Relaxed structures from a DFT study of Mo(NH2)I4 adsorbed on Mo/N-terminated β-Mo2N(001)

They can include metastable forms and reference structures, such as a clean host or a free molecule. Learned potentials proposed many of the starting structures, and made any amorphous part.

A slab (H2I4Mo73N37), relaxed in rev-vdW-DF2 with the first 72 atoms held:
116
Lattice="12.0037 0 0 -3.0009 9.0027 0 0 0 27.5" pbc="T T F"
Mo 1.511 1.5 6
Mo 7.512 1.5 6
Mo -1.49 4.501 6
Mo 4.511 4.501 6
Mo 1.51 7.502 6
Mo 7.512 7.502 6
N 0.01 0 6.094
N 6.012 0 6.094
N 3.011 3.001 6.094
N 9.013 3.001 6.094
N 0.01 6.002 6.094
N 6.012 6.002 6.094
Mo 4.511 1.5 6.189
Mo 10.513 1.5 6.189
Mo 1.511 4.501 6.189
Mo 7.512 4.501 6.189
Mo -1.49 7.502 6.189
Mo 4.511 7.502 6.189
Mo 3.011 0 7.997
Mo 9.013 0 7.997
Mo 0.01 3.001 7.997
Mo 6.012 3.001 7.997
Mo 3.011 6.002 7.997
Mo 9.013 6.002 7.997
N 1.511 1.5 8.091
N 7.512 1.5 8.091
N -1.49 4.501 8.091
N 4.511 4.501 8.091
N 1.51 7.502 8.091
N 7.512 7.502 8.091
Mo 0.01 0 8.185
Mo 6.012 0 8.185
Mo 3.011 3.001 8.185
Mo 9.013 3.001 8.185
Mo 0.01 6.002 8.185
Mo 6.012 6.002 8.185
Mo 4.511 1.5 9.993
Mo 10.513 1.5 9.993
Mo 1.511 4.501 9.993
Mo 7.512 4.501 9.993
Mo -1.49 7.502 9.993
Mo 4.511 7.502 9.993
N 3.011 0 10.088
N 9.013 0 10.088
N 0.01 3.001 10.088
N 6.012 3.001 10.088
N 3.011 6.002 10.088
N 9.013 6.002 10.088
Mo 1.511 1.5 10.182
Mo 7.512 1.5 10.182
Mo -1.49 4.501 10.182
Mo 4.511 4.501 10.182
Mo 1.51 7.502 10.182
Mo 7.512 7.502 10.182
Mo 0.01 0 11.99
Mo 6.012 0 11.99
Mo 3.011 3.001 11.99
Mo 9.013 3.001 11.99
Mo 0.01 6.002 11.99
Mo 6.012 6.002 11.99
N 4.511 1.5 12.084
N 10.513 1.5 12.084
N 1.511 4.501 12.084
N 7.512 4.501 12.084
N -1.49 7.502 12.084
N 4.511 7.502 12.084
Mo 3.011 0 12.178
Mo 9.013 0 12.178
Mo 0.01 3.001 12.178
Mo 6.012 3.001 12.178
Mo 3.011 6.002 12.178
Mo 9.013 6.002 12.178
N 3.021 3.001 14.02
Mo 4.54 4.468 14.04
N 0.017 6.007 14.015
N 3.021 8.982 14.049
N 0.007 -0.001 14.062
Mo 1.511 1.544 14.136
N 9.014 3.001 14.064
N 6.004 5.997 14.055
Mo 1.471 7.517 14.103
Mo 4.527 1.474 14.244
Mo 7.541 1.489 14.176
Mo 10.507 1.495 14.234
Mo -1.442 4.497 14.161
Mo 1.481 4.489 14.238
Mo 7.479 7.53 14.181
Mo 4.601 7.588 14.21
Mo 7.494 4.465 14.27
Mo -1.48 7.537 14.273
Mo 5.952 2.967 16.001
Mo 8.974 5.977 15.961
Mo 5.953 8.946 16.011
Mo -0.004 8.99 15.973
Mo 6.052 0.007 16.062
Mo 11.973 0.056 16.079
Mo 0.021 3.013 16.056
Mo 2.97 2.987 16.068
Mo 9.082 2.967 16.093
N 4.567 4.517 16.123
Mo 0.053 5.948 16.131
Mo 6.077 6.049 16.072
N 1.522 1.469 16.235
N 1.494 7.562 16.238
N 7.524 1.542 16.293
N 10.479 4.551 16.26
N 7.565 7.529 16.321
Mo 2.908 5.878 16.394
Mo 1.849 4.701 18.038
N 0.133 5.927 18.238
I 4.61 7.576 18.204
I 10.751 1.791 18.325
I 3.789 2.639 18.68
H -0.635 5.456 18.73
H 0.325 6.804 18.733
I 2.379 5.601 20.589

A slab (H2I4Mo73N37), relaxed in rev-vdW-DF2 with the first 72 atoms held:
116
Lattice="12.0037 0 0 -3.0009 9.0027 0 0 0 27.5" pbc="T T F"
Mo 1.511 1.5 6
Mo 7.512 1.5 6
Mo -1.49 4.501 6
Mo 4.511 4.501 6
Mo 1.51 7.502 6
Mo 7.512 7.502 6
N 0.01 0 6.094
N 6.012 0 6.094
N 3.011 3.001 6.094
N 9.013 3.001 6.094
N 0.01 6.002 6.094
N 6.012 6.002 6.094
Mo 4.511 1.5 6.189
Mo 10.513 1.5 6.189
Mo 1.511 4.501 6.189
Mo 7.512 4.501 6.189
Mo -1.49 7.502 6.189
Mo 4.511 7.502 6.189
Mo 3.011 0 7.997
Mo 9.013 0 7.997
Mo 0.01 3.001 7.997
Mo 6.012 3.001 7.997
Mo 3.011 6.002 7.997
Mo 9.013 6.002 7.997
N 1.511 1.5 8.091
N 7.512 1.5 8.091
N -1.49 4.501 8.091
N 4.511 4.501 8.091
N 1.51 7.502 8.091
N 7.512 7.502 8.091
Mo 0.01 0 8.185
Mo 6.012 0 8.185
Mo 3.011 3.001 8.185
Mo 9.013 3.001 8.185
Mo 0.01 6.002 8.185
Mo 6.012 6.002 8.185
Mo 4.511 1.5 9.993
Mo 10.513 1.5 9.993
Mo 1.511 4.501 9.993
Mo 7.512 4.501 9.993
Mo -1.49 7.502 9.993
Mo 4.511 7.502 9.993
N 3.011 0 10.088
N 9.013 0 10.088
N 0.01 3.001 10.088
N 6.012 3.001 10.088
N 3.011 6.002 10.088
N 9.013 6.002 10.088
Mo 1.511 1.5 10.182
Mo 7.512 1.5 10.182
Mo -1.49 4.501 10.182
Mo 4.511 4.501 10.182
Mo 1.51 7.502 10.182
Mo 7.512 7.502 10.182
Mo 0.01 0 11.99
Mo 6.012 0 11.99
Mo 3.011 3.001 11.99
Mo 9.013 3.001 11.99
Mo 0.01 6.002 11.99
Mo 6.012 6.002 11.99
N 4.511 1.5 12.084
N 10.513 1.5 12.084
N 1.511 4.501 12.084
N 7.512 4.501 12.084
N -1.49 7.502 12.084
N 4.511 7.502 12.084
Mo 3.011 0 12.178
Mo 9.013 0 12.178
Mo 0.01 3.001 12.178
Mo 6.012 3.001 12.178
Mo 3.011 6.002 12.178
Mo 9.013 6.002 12.178
N 6.005 0.009 14.022
Mo 7.441 1.567 14.037
N 8.995 3.006 14.021
N 0.033 5.981 14.041
N 6.002 6.018 14.018
N 3.015 2.997 14.073
Mo -1.46 4.457 14.13
Mo 1.536 7.501 14.145
N -2.991 8.999 14.079
Mo 1.502 1.499 14.201
Mo 10.583 1.536 14.235
Mo 4.518 4.539 14.184
Mo -1.488 7.493 14.23
Mo 7.478 7.521 14.152
Mo 4.545 1.518 14.275
Mo 1.537 4.521 14.272
Mo 7.486 4.489 14.273
Mo 4.495 7.46 14.271
Mo 9.106 5.992 15.943
Mo 8.952 0.051 15.987
Mo -0.025 2.919 16.031
Mo 6.003 3 15.976
Mo 3.028 6.007 16.019
Mo -0.025 8.955 15.993
Mo 3.036 2.982 16.061
Mo 9.086 2.976 16.057
Mo 5.986 5.94 16.14
Mo -0.023 6.062 16.061
Mo -2.878 8.956 16.14
Mo 3.045 8.963 16.084
N 7.473 1.562 16.176
N -1.433 4.485 16.233
N 1.53 7.498 16.241
N 4.484 4.478 16.347
N 7.639 7.387 16.298
N 1.577 1.525 16.353
Mo 6.786 8.124 18.018
N 6.351 6.024 18.231
I -1.428 7.478 18.221
I 10.409 1.989 18.358
H 7.17 5.513 18.577
I 3.866 8.216 18.677
H 5.575 5.814 18.868
I 7.315 8.14 20.76

A slab (H2I4Mo73N37), relaxed in rev-vdW-DF2 with the first 72 atoms held:
116
Lattice="12.0037 0 0 -3.0009 9.0027 0 0 0 27.5" pbc="T T F"
Mo 1.511 1.5 6
Mo 7.512 1.5 6
Mo -1.49 4.501 6
Mo 4.511 4.501 6
Mo 1.51 7.502 6
Mo 7.512 7.502 6
N 0.01 0 6.094
N 6.012 0 6.094
N 3.011 3.001 6.094
N 9.013 3.001 6.094
N 0.01 6.002 6.094
N 6.012 6.002 6.094
Mo 4.511 1.5 6.189
Mo 10.513 1.5 6.189
Mo 1.511 4.501 6.189
Mo 7.512 4.501 6.189
Mo -1.49 7.502 6.189
Mo 4.511 7.502 6.189
Mo 3.011 0 7.997
Mo 9.013 0 7.997
Mo 0.01 3.001 7.997
Mo 6.012 3.001 7.997
Mo 3.011 6.002 7.997
Mo 9.013 6.002 7.997
N 1.511 1.5 8.091
N 7.512 1.5 8.091
N -1.49 4.501 8.091
N 4.511 4.501 8.091
N 1.51 7.502 8.091
N 7.512 7.502 8.091
Mo 0.01 0 8.185
Mo 6.012 0 8.185
Mo 3.011 3.001 8.185
Mo 9.013 3.001 8.185
Mo 0.01 6.002 8.185
Mo 6.012 6.002 8.185
Mo 4.511 1.5 9.993
Mo 10.513 1.5 9.993
Mo 1.511 4.501 9.993
Mo 7.512 4.501 9.993
Mo -1.49 7.502 9.993
Mo 4.511 7.502 9.993
N 3.011 0 10.088
N 9.013 0 10.088
N 0.01 3.001 10.088
N 6.012 3.001 10.088
N 3.011 6.002 10.088
N 9.013 6.002 10.088
Mo 1.511 1.5 10.182
Mo 7.512 1.5 10.182
Mo -1.49 4.501 10.182
Mo 4.511 4.501 10.182
Mo 1.51 7.502 10.182
Mo 7.512 7.502 10.182
Mo 0.01 0 11.99
Mo 6.012 0 11.99
Mo 3.011 3.001 11.99
Mo 9.013 3.001 11.99
Mo 0.01 6.002 11.99
Mo 6.012 6.002 11.99
N 4.511 1.5 12.084
N 10.513 1.5 12.084
N 1.511 4.501 12.084
N 7.512 4.501 12.084
N -1.49 7.502 12.084
N 4.511 7.502 12.084
Mo 3.011 0 12.178
Mo 9.013 0 12.178
Mo 0.01 3.001 12.178
Mo 6.012 3.001 12.178
Mo 3.011 6.002 12.178
Mo 9.013 6.002 12.178
N 6.009 0.022 14.042
N 0.028 5.98 14.031
N 3.014 3.008 14.062
N 9.017 3.009 14.068
Mo 10.494 4.503 14.146
N 5.997 6.038 14.064
Mo 1.524 7.491 14.149
Mo 7.534 7.492 14.062
N -2.977 9 14.062
Mo 1.516 1.462 14.16
Mo 7.52 1.524 14.166
Mo 10.521 1.523 14.24
Mo 4.504 4.533 14.187
Mo 7.482 4.516 14.206
Mo 4.446 7.447 14.207
Mo -1.488 7.492 14.224
Mo 4.505 1.485 14.251
Mo 1.533 4.535 14.252
Mo 0.017 3.006 16.034
Mo 3.015 2.965 16.04
Mo 6.03 3.014 16.001
Mo 3.045 6.04 16.007
Mo 9.037 6.043 15.99
Mo -0.015 8.984 15.995
Mo 0.004 0.077 16.1
Mo 5.925 5.878 16.103
Mo -0.071 6.1 16.05
N 7.485 7.443 16.128
Mo 3.042 8.933 16.062
Mo 6.039 8.945 16.089
Mo 8.999 3.034 16.159
N -1.46 4.537 16.245
N 1.545 1.501 16.286
N 7.425 1.5 16.258
N 4.419 4.431 16.335
N 1.501 7.492 16.261
Mo 10.225 1.533 17.673
N -0.083 2.716 18.141
I 7.406 4.398 18.194
I -1.511 7.55 18.226
I 4.445 7.498 18.198
H 0.758 2.311 18.562
H -0.387 3.508 18.721
I 9.41 1.336 20.21

A slab (H2I4Mo73N37), relaxed in rev-vdW-DF2 with the first 72 atoms held:
116
Lattice="12.0037 0 0 -3.0009 9.0027 0 0 0 27.5" pbc="T T F"
Mo 1.511 1.5 6
Mo 7.512 1.5 6
Mo -1.49 4.501 6
Mo 4.511 4.501 6
Mo 1.51 7.502 6
Mo 7.512 7.502 6
N 0.01 0 6.094
N 6.012 0 6.094
N 3.011 3.001 6.094
N 9.013 3.001 6.094
N 0.01 6.002 6.094
N 6.012 6.002 6.094
Mo 4.511 1.5 6.189
Mo 10.513 1.5 6.189
Mo 1.511 4.501 6.189
Mo 7.512 4.501 6.189
Mo -1.49 7.502 6.189
Mo 4.511 7.502 6.189
Mo 3.011 0 7.997
Mo 9.013 0 7.997
Mo 0.01 3.001 7.997
Mo 6.012 3.001 7.997
Mo 3.011 6.002 7.997
Mo 9.013 6.002 7.997
N 1.511 1.5 8.091
N 7.512 1.5 8.091
N -1.49 4.501 8.091
N 4.511 4.501 8.091
N 1.51 7.502 8.091
N 7.512 7.502 8.091
Mo 0.01 0 8.185
Mo 6.012 0 8.185
Mo 3.011 3.001 8.185
Mo 9.013 3.001 8.185
Mo 0.01 6.002 8.185
Mo 6.012 6.002 8.185
Mo 4.511 1.5 9.993
Mo 10.513 1.5 9.993
Mo 1.511 4.501 9.993
Mo 7.512 4.501 9.993
Mo -1.49 7.502 9.993
Mo 4.511 7.502 9.993
N 3.011 0 10.088
N 9.013 0 10.088
N 0.01 3.001 10.088
N 6.012 3.001 10.088
N 3.011 6.002 10.088
N 9.013 6.002 10.088
Mo 1.511 1.5 10.182
Mo 7.512 1.5 10.182
Mo -1.49 4.501 10.182
Mo 4.511 4.501 10.182
Mo 1.51 7.502 10.182
Mo 7.512 7.502 10.182
Mo 0.01 0 11.99
Mo 6.012 0 11.99
Mo 3.011 3.001 11.99
Mo 9.013 3.001 11.99
Mo 0.01 6.002 11.99
Mo 6.012 6.002 11.99
N 4.511 1.5 12.084
N 10.513 1.5 12.084
N 1.511 4.501 12.084
N 7.512 4.501 12.084
N -1.49 7.502 12.084
N 4.511 7.502 12.084
Mo 3.011 0 12.178
Mo 9.013 0 12.178
Mo 0.01 3.001 12.178
Mo 6.012 3.001 12.178
Mo 3.011 6.002 12.178
Mo 9.013 6.002 12.178
N 6.019 0 14.047
N 3.001 2.988 14.032
N 5.997 5.983 14.039
Mo 1.487 1.469 14.085
N 9.015 2.999 14.057
Mo 4.519 4.472 14.103
N 0.012 6.009 14.05
Mo 1.495 7.517 14.132
N 8.986 8.979 14.055
Mo 7.5 1.484 14.171
Mo -1.479 4.512 14.151
Mo 7.522 4.505 14.249
Mo 7.494 7.479 14.163
Mo 4.48 1.501 14.266
Mo 10.471 1.476 14.255
Mo 1.522 4.476 14.255
Mo -1.481 7.475 14.265
Mo 4.528 7.522 14.275
Mo 3.061 0.037 15.997
Mo 9.039 0.02 15.988
Mo 0.041 3.03 15.976
Mo 8.977 2.986 16.05
Mo 6.063 3.081 16.041
Mo 9.057 6.027 15.974
Mo 3.053 6.066 16.026
Mo -2.992 8.984 16.04
Mo 5.957 0.089 16.087
Mo 2.895 2.936 16.12
Mo 0.056 5.878 16.09
Mo 6.158 6.055 16.067
N 1.465 1.455 16.233
N 4.6 4.606 16.2
N 1.491 7.493 16.227
N 7.546 1.46 16.318
N 10.454 4.487 16.276
N 7.572 7.554 16.354
Mo 3.844 4.042 18.126
N 3.43 6.126 18.143
I 4.376 1.033 18.379
I 0.938 4.12 18.414
H 4.228 6.717 18.405
I 6.772 4.507 18.456
H 2.634 6.434 18.714
I 3.705 3.846 20.883

A slab (H2I4Mo73N37), relaxed in rev-vdW-DF2 with the first 72 atoms held:
116
Lattice="12.0037 0 0 -3.0009 9.0027 0 0 0 27.5" pbc="T T F"
Mo 1.511 1.5 6
Mo 7.512 1.5 6
Mo -1.49 4.501 6
Mo 4.511 4.501 6
Mo 1.51 7.502 6
Mo 7.512 7.502 6
N 0.01 0 6.094
N 6.012 0 6.094
N 3.011 3.001 6.094
N 9.013 3.001 6.094
N 0.01 6.002 6.094
N 6.012 6.002 6.094
Mo 4.511 1.5 6.189
Mo 10.513 1.5 6.189
Mo 1.511 4.501 6.189
Mo 7.512 4.501 6.189
Mo -1.49 7.502 6.189
Mo 4.511 7.502 6.189
Mo 3.011 0 7.997
Mo 9.013 0 7.997
Mo 0.01 3.001 7.997
Mo 6.012 3.001 7.997
Mo 3.011 6.002 7.997
Mo 9.013 6.002 7.997
N 1.511 1.5 8.091
N 7.512 1.5 8.091
N -1.49 4.501 8.091
N 4.511 4.501 8.091
N 1.51 7.502 8.091
N 7.512 7.502 8.091
Mo 0.01 0 8.185
Mo 6.012 0 8.185
Mo 3.011 3.001 8.185
Mo 9.013 3.001 8.185
Mo 0.01 6.002 8.185
Mo 6.012 6.002 8.185
Mo 4.511 1.5 9.993
Mo 10.513 1.5 9.993
Mo 1.511 4.501 9.993
Mo 7.512 4.501 9.993
Mo -1.49 7.502 9.993
Mo 4.511 7.502 9.993
N 3.011 0 10.088
N 9.013 0 10.088
N 0.01 3.001 10.088
N 6.012 3.001 10.088
N 3.011 6.002 10.088
N 9.013 6.002 10.088
Mo 1.511 1.5 10.182
Mo 7.512 1.5 10.182
Mo -1.49 4.501 10.182
Mo 4.511 4.501 10.182
Mo 1.51 7.502 10.182
Mo 7.512 7.502 10.182
Mo 0.01 0 11.99
Mo 6.012 0 11.99
Mo 3.011 3.001 11.99
Mo 9.013 3.001 11.99
Mo 0.01 6.002 11.99
Mo 6.012 6.002 11.99
N 4.511 1.5 12.084
N 10.513 1.5 12.084
N 1.511 4.501 12.084
N 7.512 4.501 12.084
N -1.49 7.502 12.084
N 4.511 7.502 12.084
Mo 3.011 0 12.178
Mo 9.013 0 12.178
Mo 0.01 3.001 12.178
Mo 6.012 3.001 12.178
Mo 3.011 6.002 12.178
Mo 9.013 6.002 12.178
Mo 1.494 1.507 14.042
N 2.988 3.026 14.018
N 9.026 2.988 14.024
N 6.029 5.999 14.038
N -2.99 8.992 14.029
Mo 7.548 1.477 14.083
Mo 4.474 4.538 14.126
N -0.003 6.001 14.072
Mo 7.592 7.439 14.099
N 3.004 9.002 14.07
Mo 4.515 1.514 14.217
Mo 10.497 4.466 14.197
Mo 1.525 7.49 14.181
Mo 4.454 7.467 14.236
Mo 10.541 1.551 14.281
Mo 1.501 4.5 14.262
Mo 7.547 4.521 14.284
Mo -1.53 7.476 14.28
Mo 3.058 0.042 15.948
Mo 5.94 3.035 15.904
Mo -0.001 2.95 16.029
Mo 3.086 2.97 16.032
Mo 9.022 5.998 16.01
Mo 3.049 6.085 16.015
Mo 5.898 0.043 16.132
Mo 11.98 0.044 16.092
N 1.548 1.499 16.083
Mo 9.029 3.054 16.148
Mo -0.015 6.016 16.057
Mo 5.952 6.055 16.079
Mo 6.067 8.946 16.061
N 7.359 1.624 16.185
N 4.478 4.542 16.23
N 1.454 7.471 16.338
N 7.566 7.452 16.274
N -1.463 4.516 16.362
Mo 8.016 0.741 17.961
I 4.366 1.482 18.213
N 8.619 2.821 18.222
I 4.46 6.91 18.389
I -0.173 1.536 18.551
H 7.849 3.379 18.605
H 9.407 2.903 18.875
I 8.481 0.513 20.678
